Relaxed structures: Fm-3m Li2S(111) on Fm-3m HfO2(111)

3 cells of Li2S(111) on 4 of HfO2(111), with [11-2] along [10-1]; the film is strained by +2.8% and +2.8% in the plane and −0.9% along its normal. The learned potential PET-MAD placed the film on the substrate, for up to three pairs of terminations. DFT then relaxed up to 6 Å on each side of the interface, with the rest of the substrate held and the rest of the film rigid, and the same atoms of each slab alone.

The interface (28 Hf, 36 Li, 56 O and 18 S atoms), relaxed in r2SCAN+rVV10:
138
Lattice="7.1247 0 0 -3.5624 6.1702 0 0 0 51.84" pbc="T T F"
O 0.002 2.056 6.599
O 3.564 2.056 6.599
O -1.779 5.141 6.599
O 1.783 5.141 6.599
Hf 1.778 3.079 7.397
Hf 5.341 3.079 7.397
Hf -0.003 6.164 7.397
Hf 3.559 6.164 7.397
O 1.782 1.027 8.13
O 5.344 1.027 8.13
O 0.001 4.112 8.13
O 3.563 4.112 8.13
O 1.781 3.083 9.531
O 5.344 3.083 9.531
O 0 6.168 9.531
O 3.562 6.168 9.531
Hf 1.775 1.026 10.273
Hf 5.337 1.026 10.273
Hf -0.006 4.111 10.273
Hf 3.556 4.111 10.273
O 0 2.055 11.001
O 3.562 2.055 11.001
O -1.782 5.14 11.001
O 1.781 5.14 11.001
O 1.781 1.028 12.469
O 5.343 1.028 12.469
O 0 4.114 12.469
O 3.562 4.114 12.469
Hf 0 2.057 13.196
Hf 3.562 2.057 13.196
Hf -1.781 5.142 13.196
Hf 1.781 5.142 13.196
O 0 0 13.923
O 3.562 0 13.923
O -1.781 3.085 13.923
O 1.781 3.085 13.923
O 0 2.057 15.377
O 3.562 2.057 15.377
O -1.781 5.142 15.377
O 1.781 5.142 15.377
Hf 0 0 16.104
Hf 3.562 0 16.104
Hf -1.781 3.085 16.104
Hf 1.781 3.085 16.104
O 1.781 1.028 16.831
O 5.343 1.028 16.831
O 0 4.114 16.831
O 3.562 4.114 16.831
O 0 0 18.286
O 3.562 0 18.286
O -1.781 3.085 18.286
O 1.781 3.085 18.286
Hf 1.781 1.028 19.013
Hf 5.343 1.028 19.013
Hf 0 4.114 19.013
Hf 3.562 4.114 19.013
O 0 2.057 19.74
O 3.562 2.057 19.74
O -1.781 5.142 19.74
O 1.781 5.142 19.74
O 1.915 0.963 21.185
O 5.242 0.976 21.245
O -0.012 4.191 21.158
O 3.552 4.129 21.27
Hf -0.041 2.121 21.924
Hf 3.525 2.105 21.879
Hf 1.759 5.117 21.982
Hf -1.751 5.161 21.994
O 1.653 3.028 22.602
O -1.759 3.086 22.634
O 0.105 0.196 22.659
O 0.017 5.923 22.951
O 3.477 2.034 23.944
O 2.333 4.888 23.989
O -0.063 2.199 24.229
O -1.959 5.022 24.295
Hf -0.039 0.201 24.767
Hf 5.111 2.954 24.789
Hf 1.793 3.145 24.895
Hf 3.377 0.046 25.027
O 5.242 0.903 25.442
O 1.668 1.038 25.672
O 0.402 4.44 25.71
O 3.551 3.403 25.961
Li 0.826 4.9 27.643
Li 0.977 0.963 27.706
Li 4.168 3.037 27.734
S -0.417 2.916 28.339
S 3.253 0.833 28.37
S 3.197 5.152 28.401
Li 5.571 0.922 29.171
Li 1.969 3 29.239
Li -1.549 5.011 29.191
Li 3.211 0.894 30.836
Li -0.394 2.957 30.83
Li 3.199 5.078 30.842
S 2.007 2.978 31.627
S -1.553 5.028 31.641
S 5.564 0.928 31.657
Li 0.819 0.923 32.441
Li 4.381 2.979 32.441
Li 0.819 5.036 32.441
Li 5.57 0.921 34.084
Li 2.008 2.977 34.084
Li -1.554 5.034 34.084
S 0.821 0.921 34.881
S 4.383 2.978 34.881
S 0.821 5.035 34.881
Li 3.194 0.923 35.678
Li -0.369 2.979 35.678
Li 3.194 5.036 35.678
Li 0.821 0.921 37.322
Li 4.383 2.977 37.322
Li 0.821 5.034 37.322
S 3.196 0.921 38.119
S -0.366 2.978 38.119
S 3.196 5.035 38.119
Li 5.569 0.923 38.916
Li 2.006 2.979 38.916
Li -1.556 5.036 38.916
Li 3.196 0.921 40.559
Li -0.367 2.977 40.559
Li 3.195 5.034 40.559
S 5.57 0.922 41.339
S 2.008 2.979 41.339
S -1.554 5.035 41.339
Li 0.818 0.922 42.148
Li 4.38 2.979 42.148
Li 0.818 5.036 42.148
Li 5.57 0.924 43.767
Li 2.008 2.981 43.767
Li -1.555 5.038 43.767
S 0.819 0.924 44.59
S 4.382 2.981 44.59
S 0.819 5.037 44.59
Li 3.193 0.925 45.2
Li -0.37 2.982 45.2
Li 3.193 5.039 45.2

The strained slab of Fm-3m Li2S(111) alone (36 Li and 18 S atoms), relaxed in r2SCAN+rVV10:
54
Lattice="7.1247 0 0 -3.5624 6.1702 0 0 0 30.72" pbc="T T F"
Li 0.84 0.94 6.66
Li 4.402 2.997 6.66
Li 0.84 5.053 6.66
S 3.215 0.939 7.269
S -0.347 2.996 7.269
S 3.215 5.053 7.269
Li 5.589 0.941 8.094
Li 2.026 2.997 8.094
Li -1.536 5.054 8.094
Li 3.212 0.941 9.711
Li -0.35 2.997 9.711
Li 3.212 5.054 9.711
S 5.587 0.942 10.521
S 2.025 2.998 10.521
S -1.538 5.055 10.521
Li 0.835 0.943 11.3
Li 4.398 2.999 11.3
Li 0.835 5.056 11.3
Li 5.587 0.941 12.943
Li 2.024 2.997 12.943
Li -1.538 5.054 12.943
S 0.837 0.941 13.741
S 4.4 2.998 13.741
S 0.837 5.055 13.741
Li 3.21 0.943 14.538
Li -0.352 2.999 14.538
Li 3.21 5.056 14.538
Li 0.837 0.941 16.181
Li 4.399 2.997 16.181
Li 0.837 5.054 16.181
S 3.212 0.941 16.978
S -0.35 2.998 16.978
S 3.212 5.055 16.978
Li 5.585 0.943 17.776
Li 2.023 2.999 17.776
Li -1.54 5.056 17.776
Li 3.212 0.941 19.419
Li -0.351 2.997 19.419
Li 3.212 5.054 19.419
S 5.587 0.942 20.199
S 2.024 2.998 20.199
S -1.538 5.055 20.199
Li 0.834 0.942 21.008
Li 4.396 2.999 21.008
Li 0.834 5.056 21.008
Li 5.586 0.944 22.626
Li 2.024 3.001 22.626
Li -1.538 5.058 22.626
S 0.835 0.944 23.45
S 4.398 3.001 23.45
S 0.835 5.057 23.45
Li 3.209 0.945 24.059
Li -0.353 3.002 24.059
Li 3.209 5.059 24.059
